Relaxed surfaces of Zr6Co2N (C2/m)

Miller indices refer to the conventional cell with roughly a = 11.1 Å, b = 3.3 Å, c = 8.8 Å, beta = 90.3°. A slab's termination, or an adsorbate's site, needn't be the most stable one. Unless it was free, the lattice is the bulk crystal's, which may come from another functional.

A (001) slab (4 Co, 2 N and 12 Zr atoms, net moment 2.5 μB), relaxed in r2SCAN:
18
Lattice="3.2858 0 0 -1.6429 5.5141 0 0 0 31.7568" pbc="T T F"
Zr 1.643 1.791 7.747
Co 0 2.75 9.191
Zr 1.643 4.858 9.235
Zr 1.643 1.483 10.895
N 0 0.015 11.411
Zr 0 4.069 11.957
Zr 0 0.766 13.574
Co 1.643 2.82 13.716
Zr 0 3.96 15.319
Zr 1.643 1.446 16.438
Co 0 2.586 18.041
Zr 1.643 4.64 18.183
Zr 1.643 1.338 19.8
N 1.643 5.392 20.346
Zr 0 3.923 20.862
Zr 0 0.548 22.521
Co 1.643 2.657 22.566
Zr 0 3.616 24.01

A (100) slab (8 Co, 4 N and 24 Zr atoms, net moment 0.6 μB), relaxed in r2SCAN:
36
Lattice="6.5717 0 0 0 8.9221 0 0 0 26.0274" pbc="T T F"
N 0 8.421 7.8
Zr 0 6.48 8.45
Zr 3.286 6.409 8.649
Zr 1.572 0.363 8.793
Zr 4.999 0.363 8.793
Zr 1.656 3.675 9.228
Zr 4.915 3.675 9.228
Co 0 1.939 10.111
Co 3.286 1.971 10.129
Co 1.608 6.698 10.325
Co 4.963 6.698 10.325
Zr 0 4.973 11.493
Zr 3.286 4.987 11.498
Zr 3.286 8.448 11.512
Zr 0 8.441 11.564
Zr 1.647 2.233 12.236
Zr 4.925 2.233 12.236
N 1.659 0.067 13.014
N 4.912 0.067 13.014
Zr 1.647 6.822 13.791
Zr 4.925 6.822 13.791
Zr 0 0.614 14.463
Zr 3.286 0.608 14.515
Zr 0 4.083 14.535
Zr 3.286 4.069 14.53
Co 1.608 2.357 15.702
Co 4.963 2.357 15.702
Co 0 7.116 15.917
Co 3.286 7.084 15.898
Zr 1.656 5.38 16.8
Zr 4.915 5.38 16.8
Zr 1.572 8.692 17.235
Zr 4.999 8.692 17.235
Zr 3.286 2.646 17.379
Zr 0 2.575 17.577
N 0 0.634 18.227

A (10-1) slab (6 Co, 3 N and 18 Zr atoms, net moment 2.4 μB), relaxed in r2SCAN:
27
Lattice="3.2858 0 0 0 14.1014 0 0 0 24.7084" pbc="T T F"
Zr 0 10.708 7.748
Zr 1.643 7.962 7.814
Zr 1.643 4.572 8.402
Co 0 13.297 8.764
Co 0 6.327 8.914
N 1.643 9.907 8.945
Zr 1.643 1.145 9.315
Zr 1.643 11.854 10.172
Zr 0 9.09 10.325
Zr 0 3.626 11.024
Zr 1.643 6.408 11.054
Zr 0 0.043 11.739
Co 1.643 1.927 12.228
N 0 5.561 12.354
Co 1.643 9.195 12.48
Zr 0 11.078 12.97
Zr 1.643 4.713 13.655
Zr 0 7.496 13.684
Zr 0 2.032 14.384
Zr 1.643 13.369 14.537
Zr 1.643 9.977 15.393
N 1.643 1.215 15.764
Co 0 4.794 15.794
Co 0 11.926 15.944
Zr 1.643 6.549 16.306
Zr 1.643 3.16 16.895
Zr 0 0.414 16.96

A (310) slab (10 Co, 5 N and 30 Zr atoms, net moment 6.2 μB), relaxed in r2SCAN:
45
Lattice="7.3958 0 0 -0.0803 8.9217 0 0 0 26.1375" pbc="T T F"
Co 1.175 6.422 7.816
Zr 3.715 6.82 7.78
Zr 6.59 4.941 7.98
Zr 6.48 8.263 8.071
N 4.303 8.884 8.123
Zr 2.138 3.867 8.417
Zr 2.231 0.52 8.499
Zr 5.012 2.038 8.767
Co 0.217 2.443 8.855
Co 6.317 6.59 9.856
Zr 1.575 6.773 10.155
Zr 4.37 4.983 10.343
Zr 4.333 8.316 10.45
N 2.207 0.03 10.629
Zr 7.385 0.58 10.846
Zr 7.353 3.923 10.862
Zr 2.796 2.156 11.108
Co 5.392 2.332 11.286
Co 4.113 6.55 12.423
Zr 6.737 6.786 12.517
Zr 2.089 8.373 12.825
Zr 2.155 4.999 12.877
N 0 0 13.069
Zr 5.227 0.548 13.313
Zr 5.16 3.923 13.261
Zr 0.579 2.136 13.62
Co 3.202 2.372 13.714
Co 1.924 6.59 14.851
Zr 4.52 6.766 15.03
Zr -0.038 4.999 15.275
Zr -0.07 8.341 15.291
N 5.108 8.892 15.508
Zr 2.983 0.606 15.687
Zr 2.945 3.939 15.794
Zr 5.741 2.149 15.982
Co 0.999 2.332 16.281
Co 7.098 6.479 17.283
Zr 2.303 6.884 17.371
Zr 5.084 8.402 17.639
Zr 5.178 5.054 17.721
N 3.012 0.037 18.014
Zr 0.835 0.659 18.066
Zr 0.726 3.981 18.158
Co 6.141 2.5 18.322
Zr 3.601 2.102 18.358
